Relaxed structures: Pmmn TaNi3(100) on Cmce Ga(100)

3 cells of TaNi3(100) on 2 of Ga(100), with [001] along [001]; the film is strained by +0.0% and −0.2% in the plane and +0.2% along its normal. The learned potential PET-MAD placed the film on the substrate, for up to three pairs of terminations. DFT then relaxed up to 6 Å on each side of the interface, with the rest of the substrate held and the rest of the film rigid, and the same atoms of each slab alone.

The interface (48 Ga, 54 Ni and 18 Ta atoms), relaxed in r2SCAN+rVV10:
120
Lattice="4.4828 0 0 0 15.1278 0 0 0 38.4" pbc="T T F"
Ga 2.021 1.249 7.404
Ga 4.263 2.523 7.399
Ga 0.223 5.031 7.405
Ga 2.462 6.302 7.404
Ga 2.021 8.813 7.404
Ga 4.263 10.086 7.399
Ga 0.223 12.595 7.405
Ga 2.462 13.866 7.404
Ga 0.451 1.16 9.655
Ga 2.692 2.622 9.651
Ga 1.794 4.936 9.661
Ga 4.038 6.408 9.651
Ga 0.451 8.724 9.655
Ga 2.692 10.186 9.651
Ga 1.794 12.5 9.661
Ga 4.038 13.972 9.651
Ga 1.864 1.179 11.873
Ga 4.105 2.603 11.873
Ga 0.377 4.961 11.873
Ga 2.619 6.385 11.873
Ga 1.864 8.743 11.873
Ga 4.105 10.167 11.873
Ga 0.377 12.525 11.873
Ga 2.619 13.948 11.873
Ga 2.662 2.62 14.047
Ga 4.074 13.96 14.049
Ga 0.44 1.143 14.106
Ga 1.818 4.94 14.077
Ga 4.053 6.405 14.075
Ga 0.391 8.728 14.052
Ga 2.628 10.174 14.059
Ga 1.839 12.51 14.089
Ga 4.176 2.585 16.21
Ga 4.119 10.168 16.227
Ga 1.915 1.192 16.336
Ga 0.304 4.973 16.258
Ga 2.567 6.37 16.28
Ga 1.87 8.721 16.25
Ga 0.347 12.533 16.272
Ga 2.592 13.967 16.251
Ga 3.01 2.661 18.442
Ga 2.834 10.209 18.421
Ga 1.526 4.95 18.472
Ga 0.543 8.726 18.464
Ga 1.588 12.369 18.483
Ga 3.881 13.916 18.491
Ga 0.738 1.13 18.628
Ga 3.775 6.394 18.56
Ni 2.265 1.237 20.517
Ni 4.445 2.481 20.515
Ni 0.033 5.025 20.5
Ni 2.311 6.257 20.529
Ni 0.041 7.51 20.533
Ni 4.46 10.062 20.471
Ni 2.301 11.322 20.547
Ni 0.018 12.565 20.491
Ni 4.44 15.12 20.559
Ta 2.219 3.743 20.713
Ta 2.262 8.765 20.661
Ta 2.181 13.868 20.683
Ni 0.704 8.795 22.623
Ni 3.04 10.066 22.641
Ta 0.823 11.314 22.631
Ni 3.038 12.569 22.635
Ta 0.823 1.234 22.66
Ni 3.034 2.472 22.685
Ni 0.667 3.749 22.668
Ni 3.046 5.023 22.675
Ta 0.837 6.266 22.655
Ni 3.058 7.502 22.661
Ni 0.68 13.836 22.67
Ni 3.037 15.119 22.663
Ni 4.443 10.048 24.744
Ni 2.294 11.311 24.748
Ni 4.439 12.569 24.749
Ni 2.297 1.223 24.764
Ni 4.441 2.49 24.763
Ta 2.165 3.75 24.767
Ni 4.445 5.008 24.762
Ni 2.3 6.273 24.763
Ni 4.447 7.537 24.752
Ta 2.168 8.793 24.752
Ta 2.165 13.827 24.764
Ni 4.439 15.09 24.758
Ta 0.808 1.226 26.853
Ni 3.018 2.482 26.862
Ni 0.678 3.747 26.859
Ni 3.017 5.01 26.863
Ta 0.808 6.268 26.853
Ni 3.018 7.525 26.862
Ni 0.678 8.789 26.859
Ni 3.017 10.052 26.863
Ta 0.808 11.311 26.853
Ni 3.018 12.567 26.862
Ni 0.678 13.832 26.859
Ni 3.017 15.095 26.863
Ni 2.274 1.225 28.96
Ni 4.445 2.48 28.951
Ta 2.161 3.747 28.969
Ni 4.444 5.012 28.952
Ni 2.274 6.268 28.96
Ni 4.445 7.523 28.951
Ta 2.161 8.79 28.969
Ni 4.444 10.054 28.952
Ni 2.274 11.31 28.96
Ni 4.445 12.565 28.951
Ta 2.161 13.832 28.969
Ni 4.444 15.097 28.952
Ta 0.802 1.226 30.961
Ni 3.003 2.524 31.021
Ni 0.724 3.747 31.029
Ni 3.003 4.97 31.023
Ta 0.802 6.269 30.961
Ni 3.003 7.567 31.021
Ni 0.724 8.789 31.029
Ni 3.003 10.012 31.023
Ta 0.802 11.311 30.961
Ni 3.003 12.61 31.021
Ni 0.724 13.832 31.029
Ni 3.003 15.055 31.023

The strained slab of Pmmn TaNi3(100) alone (54 Ni and 18 Ta atoms), relaxed in r2SCAN+rVV10:
72
Lattice="4.4828 0 0 0 15.1278 0 0 0 24" pbc="T T F"
Ni 4.477 0.02 6.781
Ni 2.255 1.226 6.758
Ni 4.477 2.432 6.782
Ta 2.186 3.747 6.838
Ni 4.477 5.062 6.781
Ni 2.255 6.269 6.758
Ni 4.477 7.475 6.782
Ta 2.186 8.79 6.838
Ni 4.477 10.105 6.781
Ni 2.255 11.311 6.758
Ni 4.477 12.517 6.782
Ta 2.185 13.832 6.838
Ta 0.816 1.226 8.835
Ni 3.011 2.491 8.85
Ni 0.699 3.747 8.836
Ni 3.011 5.004 8.85
Ta 0.816 6.269 8.835
Ni 3.011 7.533 8.85
Ni 0.699 8.79 8.836
Ni 3.011 10.047 8.85
Ta 0.816 11.311 8.835
Ni 3.011 12.576 8.85
Ni 0.699 13.832 8.836
Ni 3.011 15.089 8.85
Ni 2.302 1.226 10.946
Ni 4.438 2.49 10.94
Ta 2.168 3.747 10.949
Ni 4.438 5.005 10.94
Ni 2.302 6.269 10.946
Ni 4.438 7.533 10.94
Ta 2.168 8.79 10.949
Ni 4.438 10.047 10.94
Ni 2.302 11.311 10.946
Ni 4.438 12.575 10.94
Ta 2.168 13.833 10.949
Ni 4.438 15.09 10.94
Ta 0.812 1.227 13.041
Ni 0.682 3.748 13.047
Ta 0.812 6.269 13.041
Ni 0.682 8.79 13.047
Ta 0.812 11.312 13.041
Ni 0.682 13.833 13.047
Ni 3.022 2.483 13.05
Ni 3.021 5.011 13.05
Ni 3.022 7.526 13.05
Ni 3.021 10.053 13.05
Ni 3.022 12.568 13.05
Ni 3.021 15.096 13.05
Ni 2.278 1.226 15.147
Ni 4.449 2.481 15.139
Ni 4.449 5.013 15.14
Ni 2.278 6.269 15.147
Ni 4.449 7.524 15.139
Ni 4.449 10.055 15.14
Ni 2.278 11.311 15.147
Ni 4.449 12.566 15.139
Ni 4.449 15.098 15.14
Ta 2.165 3.748 15.157
Ta 2.165 8.791 15.157
Ta 2.165 13.833 15.157
Ta 0.806 1.227 17.149
Ta 0.806 6.269 17.149
Ta 0.806 11.312 17.149
Ni 3.007 2.525 17.209
Ni 0.728 3.747 17.217
Ni 3.007 4.97 17.21
Ni 3.007 7.568 17.209
Ni 0.728 8.79 17.217
Ni 3.007 10.013 17.21
Ni 3.007 12.611 17.209
Ni 0.728 13.833 17.217
Ni 3.007 15.056 17.21
